Relaxed point defects in RbAgZrS3 (Cmc21)

Each is one defect in a periodic cell, named by the atoms that it adds and removes. Nearby atoms may have rearranged, and its site needn't be the most stable one. Unless it was free, the lattice is the bulk crystal's, which may come from another functional.

One S vacancy (Ag10Rb10S29Zr10, charge +2), loosely relaxed in r2SCAN:
59
Lattice="0 0 10.4855 -9.5645 -7.4287 0 9.5645 -7.4287 0" pbc="T T T"
Zr -5.741 -7.289 0.235
Zr 5.746 -7.287 0.235
Zr -1.912 -7.299 0.287
Zr 1.915 -7.299 0.287
S -3.866 -9.064 0.372
S 0.001 -9.071 0.375
S 3.869 -9.063 0.372
S -1.866 -1.678 0.382
S 1.867 -1.677 0.38
S -5.876 -6.422 2.528
S 5.879 -6.423 2.528
Rb -1.897 -11.121 2.591
Rb 1.901 -11.12 2.589
Ag -7.553 -8.239 2.634
Ag 7.557 -8.239 2.634
Ag -3.967 -8.076 2.648
Ag 3.969 -8.076 2.648
S -1.956 -6.5 2.586
S 1.959 -6.5 2.586
Rb 0.002 -3.854 2.609
Rb -3.85 -3.846 2.617
Rb 3.854 -3.846 2.617
Ag 0.001 -8.093 2.658
S -3.853 -9.198 4.828
S 3.858 -9.197 4.828
S -1.836 -1.76 4.82
S 1.838 -1.758 4.822
S 0.002 -9.194 4.853
S -1.831 -13.224 5.504
S 1.835 -13.227 5.505
Zr -5.715 -7.555 5.493
Zr 5.72 -7.554 5.492
Zr -1.907 -7.537 5.525
Zr 1.911 -7.536 5.525
Zr 0 -0.146 5.541
S -3.864 -5.77 5.603
S 0.002 -5.768 5.618
S 3.87 -5.77 5.603
Rb 0.002 -10.981 7.832
S -5.812 -8.369 7.793
S 5.816 -8.368 7.792
S -1.943 -8.349 7.82
S 1.947 -8.349 7.82
Ag -7.64 -6.616 7.83
Ag 7.643 -6.614 7.829
S 0.002 -1.014 7.843
Rb -3.834 -11.012 7.854
Rb 3.838 -11.012 7.853
Ag -3.901 -6.725 7.891
Ag 0.002 -6.739 7.904
Ag 3.905 -6.726 7.891
Rb -1.945 -3.733 7.854
Rb 1.948 -3.734 7.857
S -1.788 -13.141 10.098
S 1.792 -13.142 10.099
S -3.858 -5.643 10.089
S 0.002 -5.649 10.103
S 3.86 -5.644 10.089
Zr 0.001 -0.115 10.14

One S vacancy (Ag10Rb10S29Zr10, charge +1, atomic moments summing to 0.5 μB), loosely relaxed in r2SCAN:
59
Lattice="0 0 10.4855 -9.5645 -7.4287 0 9.5645 -7.4287 0" pbc="T T T"
Zr -5.764 -7.315 0.288
Zr -1.927 -7.296 0.304
Zr 1.93 -7.296 0.303
Zr 5.769 -7.314 0.288
S -3.852 -9.077 0.379
S 0.001 -9.063 0.383
S 3.856 -9.076 0.377
S -1.914 -1.703 0.405
S 1.916 -1.701 0.405
Rb -1.882 -11.183 2.598
Rb 1.885 -11.182 2.596
Ag -8.154 -7.905 2.569
Ag 8.156 -7.906 2.569
S -5.919 -6.519 2.58
S -1.954 -6.48 2.595
S 1.957 -6.481 2.595
S 5.921 -6.518 2.58
Rb -3.846 -3.798 2.611
Rb 0.001 -3.826 2.613
Rb 3.849 -3.798 2.611
Ag -3.941 -8.087 2.657
Ag 0.001 -8.089 2.664
Ag 3.944 -8.088 2.656
S -1.89 -1.73 4.72
S 1.893 -1.729 4.721
S -3.827 -9.206 4.835
S 3.831 -9.205 4.835
S 0.002 -9.195 4.853
Zr 0.001 -0.161 5.434
S -1.852 -13.207 5.539
S 1.857 -13.209 5.538
Zr -5.734 -7.556 5.476
Zr 5.739 -7.555 5.476
Zr -1.916 -7.547 5.533
Zr 1.92 -7.547 5.533
S -3.855 -5.773 5.604
S 0.002 -5.776 5.623
S 3.86 -5.773 5.605
Rb 0.002 -11.023 7.81
S -5.801 -8.392 7.77
S -1.938 -8.367 7.825
S 1.942 -8.367 7.825
S 5.806 -8.391 7.769
Ag -7.674 -6.673 7.832
Ag 7.678 -6.67 7.832
Rb -1.937 -3.711 7.846
Rb 1.941 -3.712 7.846
S 0.002 -1.019 7.817
Rb -3.825 -11.042 7.859
Rb 3.829 -11.043 7.857
Ag -3.89 -6.737 7.894
Ag 0.002 -6.743 7.91
Ag 3.895 -6.738 7.895
S -1.813 -13.158 10.095
S 1.817 -13.16 10.094
S -3.869 -5.66 10.103
S 0.002 -5.656 10.11
S 3.873 -5.66 10.103
Zr 0 -0.159 10.192

One Ag vacancy (Ag9Rb10S30Zr10, charge -1), relaxed in r2SCAN:
59
Lattice="0 0 10.4855 -9.5645 -7.4287 0 9.5645 -7.4287 0" pbc="T T T"
Zr 0.001 -14.699 0.268
Zr -5.718 -7.271 0.272
Zr -1.853 -7.348 0.349
Zr 5.724 -7.269 0.271
S -1.905 -1.63 0.343
S 1.908 -1.628 0.342
S -3.844 -9.071 0.356
S 0.001 -9.067 0.43
S 3.85 -9.07 0.357
Zr 1.856 -7.348 0.35
S 0.001 -13.858 2.546
Rb -1.871 -11.092 2.578
Rb 1.876 -11.091 2.578
Ag -7.668 -8.131 2.633
Ag -3.84 -8.094 2.641
Ag 3.848 -8.09 2.641
Ag 7.671 -8.132 2.634
S -1.785 -6.626 2.627
S 1.788 -6.625 2.629
S -5.763 -6.432 2.554
S 5.768 -6.43 2.553
Rb -3.765 -3.843 2.592
Rb 0.002 -3.84 2.603
Rb 3.769 -3.843 2.593
S 0.001 -9.142 4.703
S -3.862 -9.226 4.816
S 3.864 -9.225 4.815
S -1.905 -1.786 4.823
S 1.905 -1.785 4.823
Zr -1.86 -7.578 5.416
Zr 1.863 -7.577 5.417
Zr -5.722 -7.56 5.508
Zr 5.726 -7.561 5.51
Zr 0.001 -0.137 5.511
S -1.903 -13.21 5.585
S 1.905 -13.211 5.586
S -3.831 -5.782 5.577
S 3.835 -5.782 5.577
S 0.001 -5.749 5.627
S -1.922 -8.406 7.732
S 1.925 -8.405 7.732
Rb -3.828 -11.068 7.823
Rb 3.829 -11.067 7.827
Rb 0.001 -11.018 7.804
S -5.739 -8.383 7.798
S 5.743 -8.382 7.8
Rb -1.914 -3.661 7.827
Rb 1.916 -3.662 7.826
S 0.002 -0.976 7.794
Ag 0.001 -6.768 7.893
Ag -7.664 -6.717 7.877
Ag -3.813 -6.721 7.877
Ag 3.817 -6.721 7.877
Ag 7.668 -6.715 7.877
S -1.911 -13.053 10.064
S 1.917 -13.055 10.065
S -3.79 -5.655 10.093
S 0.001 -5.661 10.091
S 3.796 -5.656 10.093

One Zr vacancy (Ag10Rb10S30Zr9, charge -4), loosely relaxed in r2SCAN:
59
Lattice="0 0 10.4855 -9.5645 -7.4287 0 9.5645 -7.4287 0" pbc="T T T"
S 0.002 -9.037 0.347
Zr -5.812 -7.276 0.303
Zr 5.816 -7.276 0.303
Zr -1.929 -7.24 0.298
Zr 1.933 -7.241 0.298
S -3.687 -9.042 0.362
S 3.693 -9.041 0.364
S -2.287 -1.797 0.421
S 2.293 -1.798 0.421
Rb 0.003 -3.639 2.326
Ag -7.953 -7.953 2.414
Ag 7.957 -7.952 2.413
Rb -1.945 -11.257 2.535
Rb 1.95 -11.259 2.539
Ag -3.739 -8.103 2.638
Ag 0.001 -8.129 2.637
Ag 3.743 -8.101 2.64
S -1.879 -6.383 2.579
S 1.882 -6.384 2.58
Rb -3.889 -3.745 2.553
Rb 3.89 -3.745 2.554
S -5.737 -6.521 2.677
S 5.74 -6.519 2.677
S 0.002 -13.651 3.071
S -1.943 -1.722 4.7
S 1.945 -1.723 4.701
S 0.002 -9.269 4.791
S -3.793 -9.243 4.808
S 3.797 -9.243 4.808
Zr 0 -0.054 5.252
Zr -5.785 -7.505 5.446
Zr 5.787 -7.505 5.447
Zr -1.914 -7.625 5.49
Zr 1.917 -7.625 5.489
S -3.757 -5.797 5.616
S 0.003 -5.827 5.589
S 3.761 -5.797 5.617
S -2.013 -13.178 5.785
S 2.016 -13.178 5.784
S 0.002 -1.001 7.558
S -1.873 -8.517 7.737
S 1.877 -8.518 7.737
S -5.684 -8.442 7.706
S 5.689 -8.442 7.707
Rb -3.879 -11.155 7.825
Rb 3.881 -11.156 7.827
Ag -3.74 -6.804 7.895
Ag 0.004 -6.776 7.858
Ag 3.746 -6.806 7.895
Rb -1.895 -3.581 7.863
Rb 1.903 -3.581 7.863
Rb 0.001 -11.285 8.084
Ag -7.681 -6.916 8.143
Ag 7.684 -6.917 8.143
S -3.713 -5.617 10.029
S 0.002 -5.619 10.002
S 3.715 -5.617 10.028
S -2.269 -12.898 10.069
S 2.271 -12.899 10.07

One Zr vacancy (Ag10Rb10S30Zr9, charge -3, atomic moments summing to 0.8 μB), loosely relaxed in r2SCAN:
59
Lattice="0 0 10.4855 -9.5645 -7.4287 0 9.5645 -7.4287 0" pbc="T T T"
Zr -5.735 -7.345 0.218
Zr 5.738 -7.347 0.217
Zr -1.916 -7.227 0.322
Zr 1.92 -7.228 0.322
S -3.644 -9.064 0.358
S 3.647 -9.065 0.359
S 0.002 -9.026 0.377
S -2.362 -1.889 0.472
S 2.367 -1.888 0.471
Ag -8.163 -7.697 1.984
Ag 8.165 -7.696 1.984
Rb -1.943 -11.213 2.44
Rb 1.948 -11.213 2.443
Rb 0.002 -3.593 2.368
Ag -3.791 -8.097 2.638
Ag 3.794 -8.097 2.638
S -5.836 -6.6 2.623
S 5.84 -6.6 2.622
S -1.893 -6.392 2.616
S 1.896 -6.392 2.616
Ag 0.002 -8.106 2.66
Rb -3.891 -3.794 2.706
Rb 3.895 -3.794 2.705
S 0.001 -13.661 3.176
S -1.923 -1.674 4.695
S 1.926 -1.675 4.694
S -3.796 -9.24 4.807
S 0.002 -9.25 4.802
S 3.799 -9.241 4.807
Zr -5.789 -7.569 5.471
Zr -1.91 -7.599 5.491
Zr 1.914 -7.599 5.492
Zr 5.792 -7.568 5.472
Zr 0.002 -0.1 5.522
S -3.797 -5.801 5.614
S 0.003 -5.805 5.603
S 3.801 -5.8 5.614
S -1.982 -13.201 5.783
S 1.985 -13.2 5.782
S -1.874 -8.483 7.742
S 1.878 -8.483 7.743
Rb -3.852 -11.133 7.797
Rb 3.856 -11.133 7.796
S -5.681 -8.445 7.766
S 5.685 -8.446 7.767
S 0.003 -1.07 7.755
Ag -3.764 -6.787 7.904
Ag 0.002 -6.765 7.884
Ag 3.768 -6.788 7.903
Rb -1.916 -3.616 7.851
Rb 1.921 -3.617 7.851
Ag -7.678 -6.883 8.049
Ag 7.683 -6.885 8.049
Rb 0.002 -11.237 8.186
S 0.002 -5.611 10.037
S -2.273 -12.978 10.061
S 2.277 -12.977 10.062
S -3.713 -5.622 10.064
S 3.717 -5.623 10.064

One interstitial S atom (Ag10Rb10S31Zr10, charge -2), relaxed in r2SCAN:
61
Lattice="0 0 10.4855 -9.5645 -7.4287 0 9.5645 -7.4287 0" pbc="T T T"
Zr 0.027 -14.537 0.3
S -7.652 -8.763 0.273
Zr -1.952 -7.368 0.286
Zr 5.776 -7.367 0.282
Zr -5.764 -7.112 0.302
S -3.973 -9.023 0.356
S 0.027 -8.932 0.357
S 3.799 -8.931 0.356
Zr 1.911 -6.661 0.398
S -1.764 -1.592 0.352
S 1.912 -4.33 0.672
Rb -1.966 -11.136 2.395
Rb 1.913 -11.02 2.437
Rb -3.771 -3.704 2.392
S 0.032 -13.731 2.595
Ag -7.656 -8.073 2.637
Ag -3.993 -8.103 2.648
Ag 7.816 -8.1 2.644
S -2.015 -6.452 2.582
S 5.84 -6.452 2.579
S -5.772 -6.306 2.596
Ag -0.181 -8.126 2.662
Ag 3.999 -8.121 2.66
S 1.909 -6.672 2.897
Rb -0.06 -3.884 3.005
Rb 3.885 -3.885 3.01
S -0.08 -9.313 4.806
S 3.905 -9.311 4.803
S -3.877 -9.212 4.816
S -1.86 -1.781 4.812
S 1.913 -1.741 4.813
Zr 1.913 -7.635 5.384
Zr -1.918 -7.631 5.495
Zr 5.744 -7.631 5.493
Zr -5.744 -7.518 5.518
Zr 0.007 -0.088 5.517
S -1.925 -13.223 5.615
S 1.913 -13.175 5.625
S -3.814 -5.795 5.616
S -0.013 -5.874 5.701
S 3.838 -5.874 5.699
S 1.913 -8.679 7.619
Rb -3.861 -11.141 7.728
S -1.981 -8.524 7.745
S 5.806 -8.521 7.744
Rb -1.878 -3.709 7.728
Rb -0.062 -11.134 7.812
Rb 3.887 -11.133 7.81
S -5.761 -8.403 7.763
S 0.024 -0.972 7.763
Ag 0.123 -7.04 7.904
Ag 3.701 -7.037 7.901
Ag -3.797 -6.789 7.902
Ag 7.625 -6.787 7.899
Ag -7.65 -6.71 7.922
Rb 1.91 -3.691 7.935
S -0.38 -5.696 9.847
S 4.203 -5.696 9.846
S -1.877 -13.001 10.02
S 1.915 -12.864 10.022
S -3.862 -5.575 10.022

One interstitial S atom (Ag10Rb10S31Zr10, charge -1, atomic moments summing to 0.7 μB), relaxed in r2SCAN:
61
Lattice="0 0 10.4855 -9.5645 -7.4287 0 9.5645 -7.4287 0" pbc="T T T"
Zr 1.912 -7.024 0.222
Zr 0.016 -14.615 0.327
Zr -5.754 -7.186 0.33
S -3.954 -9.088 0.396
S 0.005 -9.019 0.368
S 3.821 -9.018 0.366
S -7.652 -8.886 0.363
Zr -1.985 -7.408 0.385
Zr 5.811 -7.408 0.385
S -1.785 -1.66 0.396
Rb 1.912 -11.127 2.522
Rb 0.011 -3.826 2.518
Rb 3.814 -3.828 2.52
S -0.004 -13.775 2.615
Rb -1.969 -11.192 2.6
S -5.736 -6.349 2.618
Rb -3.77 -3.763 2.602
Ag -3.966 -8.15 2.69
Ag -0.016 -8.168 2.672
Ag 3.839 -8.167 2.671
Ag 7.792 -8.149 2.689
Ag -7.655 -8.011 2.651
S -1.966 -6.543 2.679
S 1.911 -6.52 2.661
S 5.79 -6.543 2.679
S 1.911 -1.723 4.771
S 0.004 -9.254 4.87
S 3.82 -9.252 4.869
S -3.879 -9.239 4.861
S -1.861 -1.811 4.859
Zr -1.938 -7.596 5.493
Zr 1.911 -7.564 5.474
Zr 5.766 -7.595 5.492
Zr -5.745 -7.53 5.548
Zr 0.003 -0.101 5.548
S -1.914 -13.208 5.646
S -3.825 -5.782 5.646
S -0.027 -5.806 5.579
S 3.852 -5.807 5.578
S 1.911 -13.182 5.654
Rb 1.912 -3.656 7.312
Rb -3.832 -11.077 7.829
S -1.947 -8.456 7.769
S 5.774 -8.457 7.767
S -5.763 -8.403 7.809
S 1.915 -8.306 7.833
Rb -1.908 -3.649 7.833
S 0.024 -0.973 7.809
Rb 0.012 -11.043 7.9
Rb 3.812 -11.045 7.898
Ag -3.816 -6.756 7.931
Ag -0.053 -6.755 7.866
Ag 3.884 -6.754 7.865
Ag 7.641 -6.753 7.931
Ag -7.652 -6.715 7.946
S -0.43 -5.684 10.037
S 4.256 -5.684 10.038
S -1.873 -13.056 10.103
S 1.913 -12.96 10.088
S -3.866 -5.627 10.102
S 1.915 -4.607 10.32

One interstitial Rb atom (Ag10Rb11S30Zr10, charge +1), loosely relaxed in r2SCAN:
61
Lattice="0 0 10.4855 -9.5645 -7.4287 0 9.5645 -7.4287 0" pbc="T T T"
Zr -0.045 -14.625 0.306
S -3.779 -8.915 0.263
Zr 1.921 -7.377 0.275
Zr 5.732 -7.376 0.274
Zr -1.865 -7.193 0.309
Zr -5.737 -7.122 0.257
S 1.872 -1.491 0.265
S -0.033 -9.042 0.44
S -1.879 -1.614 0.441
S 3.827 -9.141 0.494
Rb 3.839 -3.651 1.098
S 1.995 -6.311 2.463
S 5.656 -6.307 2.461
Rb -0.044 -3.723 2.544
S -0.002 -13.857 2.6
Rb -1.868 -11.155 2.553
Rb 1.908 -11.189 2.586
Ag -7.627 -8.13 2.596
Ag -3.848 -8.127 2.597
S -5.738 -6.42 2.573
S -1.909 -6.427 2.603
Rb -3.82 -3.76 2.583
Ag 0.111 -7.989 2.703
Ag 3.832 -8.047 2.75
Ag 7.54 -7.986 2.703
Rb 3.811 -3.994 4.129
S 3.826 -9.369 4.816
S -0.057 -9.278 4.784
S -3.797 -9.135 4.817
S -1.857 -1.845 4.784
S 1.877 -1.701 4.82
Zr -5.74 -7.47 5.5
Zr -1.884 -7.535 5.519
Zr -0.03 -0.1 5.522
S 1.882 -13.181 5.625
Zr 1.888 -7.822 5.62
Zr 5.764 -7.82 5.62
S 0.138 -5.882 5.636
S 7.513 -5.878 5.634
S -3.796 -5.756 5.623
S 3.826 -6.157 5.978
S -5.739 -8.424 7.741
Rb -0.136 -11.243 7.765
Rb 3.827 -11.195 7.824
Rb -3.808 -11.144 7.799
S -1.924 -8.424 7.771
Rb -1.777 -3.813 7.754
Rb 1.892 -3.713 7.811
S 0.01 -0.988 7.775
S 1.727 -8.734 7.856
S 5.925 -8.732 7.857
Ag -7.638 -6.764 7.908
Ag -3.839 -6.769 7.906
Ag 0.034 -6.839 7.927
Ag 7.613 -6.834 7.924
Ag 3.826 -7.496 8.007
S 3.825 -5.911 9.775
S -1.979 -13.068 10.052
S 1.883 -12.991 10.057
S -3.792 -5.561 10.054
S 0.068 -5.638 10.051

One interstitial Ag atom (Ag11Rb10S30Zr10, charge +1), relaxed in r2SCAN:
61
Lattice="0 0 10.4855 -9.5645 -7.4287 0 9.5645 -7.4287 0" pbc="T T T"
Zr 1.912 -7.323 0.164
Zr -0.049 -14.751 0.275
Zr -5.693 -7.325 0.275
Zr -1.934 -7.328 0.292
Zr 5.762 -7.327 0.292
Ag 1.913 -4.175 0.251
S -3.804 -9.115 0.384
S 0.008 -9.068 0.371
S 3.817 -9.065 0.368
S -1.935 -1.687 0.384
S 1.91 -1.727 0.351
S 1.912 -6.271 2.381
S -0.003 -13.944 2.571
Rb -1.86 -11.218 2.555
Rb 1.913 -11.244 2.593
Ag -7.652 -8.168 2.602
Ag 0.119 -8.044 2.641
Ag 3.705 -8.043 2.64
S -5.735 -6.517 2.57
S -1.905 -6.474 2.562
S 5.728 -6.474 2.562
Rb -3.879 -3.79 2.555
Ag -3.791 -8.147 2.67
Ag 7.618 -8.146 2.668
Rb -0.131 -3.762 2.959
Rb 3.957 -3.762 2.958
S 0.013 -9.197 4.808
S 3.812 -9.196 4.808
S 1.913 -1.731 4.827
S -3.809 -9.198 4.881
S -1.931 -1.771 4.879
Zr -1.913 -7.558 5.523
Zr 1.912 -7.605 5.549
Zr 5.74 -7.558 5.522
Zr -5.724 -7.524 5.537
Zr -0.016 -0.096 5.536
S -1.931 -13.189 5.606
S 1.911 -13.191 5.612
S -3.807 -5.762 5.605
S 0.023 -5.798 5.59
S 3.802 -5.801 5.59
Rb 1.911 -3.635 7.439
Rb 0.004 -11.077 7.835
Rb 3.82 -11.082 7.836
S -5.732 -8.391 7.822
S -1.892 -8.377 7.816
S 5.719 -8.379 7.816
S -0.01 -0.963 7.822
Rb -3.797 -11.05 7.88
S 1.915 -8.388 7.852
Ag -7.656 -6.737 7.883
Ag -3.815 -6.724 7.888
Ag 0.013 -6.711 7.867
Ag 3.817 -6.712 7.867
Ag 7.639 -6.723 7.889
Rb -1.941 -3.623 7.882
S -0.064 -5.612 10.031
S 3.89 -5.612 10.031
S 1.913 -13.161 10.111
S -1.902 -13.096 10.096
S -3.838 -5.671 10.097

One interstitial Zr atom (Ag10Rb10S30Zr11, charge +4), relaxed in r2SCAN:
61
Lattice="0 0 10.4855 -9.5645 -7.4287 0 9.5645 -7.4287 0" pbc="T T T"
Ag 3.824 -11.375 0.247
Zr -5.738 -7.215 0.327
Zr 0.029 -14.701 0.364
S -3.832 -8.972 0.44
S 0.011 -8.989 0.43
Zr -1.943 -7.266 0.368
S -1.924 -1.566 0.424
S 1.921 -1.545 0.441
S 3.824 -8.952 0.73
S 5.73 -6.251 2.361
S 1.928 -6.239 2.351
Rb -1.899 -11.042 2.636
S -5.739 -6.326 2.596
Rb -0.012 -3.614 2.638
Rb 3.831 -3.521 2.596
S -0.116 -13.914 2.66
Ag -7.651 -7.97 2.732
Ag -3.83 -7.969 2.732
Ag 7.402 -8.039 2.75
S -1.795 -6.489 2.666
Ag 0.271 -8.028 2.756
Zr 3.824 -7.61 2.808
Rb 1.742 -11.277 2.938
Rb -3.655 -3.848 2.935
S 3.826 -9.146 4.707
S -0.004 -9.172 4.91
S -3.846 -9.134 4.904
S -1.909 -1.744 4.911
S 1.932 -1.705 4.905
S 3.824 -5.923 5.318
S -1.942 -13.141 5.636
Zr -5.739 -7.493 5.629
Zr -1.996 -7.497 5.572
Zr 1.729 -7.513 5.634
Zr 5.922 -7.512 5.63
S 0.028 -5.713 5.64
Zr 0.083 -0.068 5.571
S 1.903 -13.137 5.677
S -3.816 -5.709 5.677
Rb 3.826 -11.018 7.394
Ag 3.827 -6.618 7.712
Rb -3.844 -10.925 7.876
S -1.919 -8.281 7.882
S -5.738 -8.237 7.937
Ag -0.03 -6.605 7.931
Ag 7.678 -6.602 7.927
Rb 1.928 -3.496 7.882
S 0.004 -0.85 7.882
Rb -0.026 -10.974 7.956
S 1.902 -8.301 7.964
S 5.75 -8.301 7.962
Ag -7.684 -6.608 7.984
Ag -3.794 -6.608 7.983
Rb -1.889 -3.546 7.953
S 3.827 -5.645 9.956
S -1.874 -12.967 10.121
S -0.041 -5.534 10.121
S 1.886 -12.928 10.167
S -3.798 -5.497 10.166
Zr 1.754 -7.21 10.385
Zr 5.894 -7.212 10.385

One interstitial Zr atom (Ag10Rb10S30Zr11, charge +3, atomic moments summing to 0.6 μB), loosely relaxed in r2SCAN:
61
Lattice="0 0 10.4855 -9.5645 -7.4287 0 9.5645 -7.4287 0" pbc="T T T"
Zr -5.74 -7.212 0.26
Zr 0.004 -14.676 0.375
Ag 3.826 -11.471 0.414
S -3.837 -8.951 0.445
Zr -1.913 -7.247 0.375
S 1.923 -1.525 0.446
S 0.002 -8.994 0.454
S -1.913 -1.561 0.454
S 3.824 -8.961 0.778
S 1.957 -6.182 2.288
S 5.696 -6.18 2.287
S -5.739 -6.198 2.493
Rb -1.925 -11.022 2.601
Rb 0.013 -3.595 2.605
Rb 3.826 -3.499 2.605
S -0.128 -13.905 2.67
Ag -7.597 -7.898 2.72
Ag -3.885 -7.9 2.719
S -1.787 -6.479 2.67
Ag 0.344 -7.966 2.763
Ag 7.307 -7.966 2.767
Zr 3.828 -7.59 2.924
Rb 1.693 -11.237 2.981
Rb -3.605 -3.809 2.98
S 3.824 -9.233 4.803
S -0.06 -9.177 4.87
S -3.868 -9.093 4.879
S -1.852 -1.746 4.872
S 1.955 -1.664 4.878
S 3.825 -5.965 5.307
S -1.954 -13.17 5.634
Zr 1.767 -7.592 5.614
Zr 5.885 -7.59 5.613
Zr -1.965 -7.473 5.564
S 0.042 -5.741 5.636
Zr 0.056 -0.042 5.563
S 1.913 -13.121 5.689
Zr -5.739 -7.476 5.654
S -3.824 -5.696 5.689
Rb 3.827 -11.047 7.55
Ag 3.824 -6.66 7.692
Rb -3.842 -10.954 7.83
Rb 1.928 -3.522 7.834
Rb -0.047 -10.993 7.946
S -1.914 -8.308 7.854
Ag -0.001 -6.648 7.925
Ag 7.654 -6.649 7.922
Rb -1.863 -3.565 7.944
S 0.003 -0.878 7.853
S 1.911 -8.354 7.972
S 5.74 -8.353 7.971
S -5.739 -8.237 7.962
Ag -7.705 -6.621 7.979
Ag -3.773 -6.624 7.979
S 3.825 -5.643 9.901
S -1.883 -12.992 10.1
S 1.848 -12.916 10.139
S -0.028 -5.559 10.101
S -3.759 -5.489 10.14
Zr 1.806 -7.236 10.422
Zr 5.843 -7.237 10.421

S in place of one Rb atom (Ag10Rb9S31Zr10, charge +1), loosely relaxed in r2SCAN:
60
Lattice="0 0 10.4855 -9.5645 -7.4287 0 9.5645 -7.4287 0" pbc="T T T"
Zr -5.739 -7.212 0.249
Zr 0.002 -14.682 0.303
S -0.004 -9.163 0.278
Zr 5.744 -7.217 0.259
S -1.939 -1.544 0.347
S 1.941 -1.543 0.34
S -3.813 -9.052 0.388
S 3.799 -9.038 0.4
S 1.67 -6.497 2.508
S -5.633 -6.369 2.543
S 0.006 -13.862 2.599
Rb -2.026 -11.279 2.643
Rb 2.017 -11.262 2.639
Ag -0.045 -8.603 2.628
Ag -7.587 -8.036 2.64
Ag 7.603 -8.035 2.648
S -1.675 -6.492 2.603
S 5.634 -6.384 2.554
S 0 -5.263 2.591
Rb -3.467 -3.78 2.563
Rb 3.46 -3.793 2.577
Ag -4.026 -8.237 2.665
Ag 3.986 -8.223 2.681
S -3.766 -9.151 4.864
S 0.009 -9.22 4.946
S 3.785 -9.171 4.876
S -1.928 -1.682 4.858
S 1.94 -1.68 4.85
Zr -1.891 -7.492 5.433
Zr -5.755 -7.489 5.52
Zr 1.918 -7.533 5.499
Zr 5.764 -7.5 5.533
Zr 0.009 -0.059 5.509
S -1.933 -13.136 5.627
S 1.941 -13.127 5.622
S 0.025 -5.781 5.627
S -3.77 -5.727 5.558
S 3.773 -5.744 5.564
S -5.693 -8.306 7.816
S 5.706 -8.31 7.832
Ag 0 -6.718 7.847
Ag -3.777 -6.63 7.838
Rb -1.887 -3.536 7.817
Rb 1.901 -3.536 7.804
S 0.008 -0.865 7.809
Rb 0.002 -11.098 7.863
Rb -3.854 -11.047 7.881
Rb 3.862 -11.046 7.883
S -1.923 -8.367 7.854
S 1.929 -8.372 7.875
Ag -7.613 -6.663 7.905
Ag 7.628 -6.667 7.912
Ag 3.788 -6.637 7.853
S -0.015 -5.709 10.026
S -1.924 -12.997 10.104
S 1.924 -12.998 10.098
S -3.735 -5.635 10.065
S 3.746 -5.624 10.067
Zr -1.902 -7.458 10.26
Zr 1.893 -7.419 10.314

S in place of one Rb atom (Ag10Rb9S31Zr10, charge -1), relaxed in r2SCAN:
60
Lattice="0 0 10.4855 -9.5645 -7.4287 0 9.5645 -7.4287 0" pbc="T T T"
Zr 1.816 -7.358 0.045
Zr -0.016 -14.654 0.276
S -0.03 -9.186 0.309
S -3.915 -9.106 0.308
Zr -1.948 -7.404 0.289
Zr -5.769 -7.259 0.285
Zr 5.707 -7.185 0.287
S -1.955 -1.52 0.322
S 1.879 -1.538 0.308
S 3.808 -9.007 0.428
S 1.741 -6.275 2.372
Rb -3.213 -3.877 2.535
S -0.003 -13.806 2.562
Rb -1.935 -11.174 2.622
Rb 2.059 -11.216 2.606
Ag -3.892 -8.216 2.618
Ag 0.193 -8.243 2.595
Ag -7.706 -8.105 2.629
Ag 7.66 -8.052 2.631
S -1.861 -6.742 2.606
S -5.709 -6.448 2.576
S 5.702 -6.372 2.577
S 0.739 -4.53 2.625
Rb 3.739 -3.698 2.582
Ag 3.838 -8.045 2.687
S 0.032 -9.261 4.832
S -3.894 -9.235 4.846
S 3.784 -9.179 4.836
S -1.933 -1.695 4.834
S 1.884 -1.691 4.858
Zr -1.929 -7.592 5.456
Zr -5.766 -7.536 5.504
Zr 5.727 -7.524 5.507
Zr -0.008 -0.08 5.511
S -1.956 -13.147 5.619
S 1.903 -13.14 5.612
Zr 1.867 -7.587 5.583
S -3.802 -5.773 5.582
S -0.011 -5.848 5.621
S 3.748 -5.784 5.573
S -1.964 -8.488 7.739
Rb -3.9 -11.063 7.819
Rb -0.021 -11.087 7.819
Rb 3.843 -11.087 7.841
S 5.72 -8.396 7.78
S -5.766 -8.349 7.797
Rb -1.897 -3.633 7.805
Rb 1.858 -3.624 7.813
S -0.028 -0.898 7.804
S 1.914 -8.402 7.897
Ag -0.078 -6.809 7.888
Ag -7.663 -6.672 7.895
Ag -3.791 -6.736 7.865
Ag 3.841 -6.708 7.859
Ag 7.59 -6.686 7.901
S 3.776 -5.613 10.027
S -1.947 -12.979 10.071
S 1.918 -12.991 10.077
S -3.792 -5.671 10.076
S -0.092 -5.718 10.056
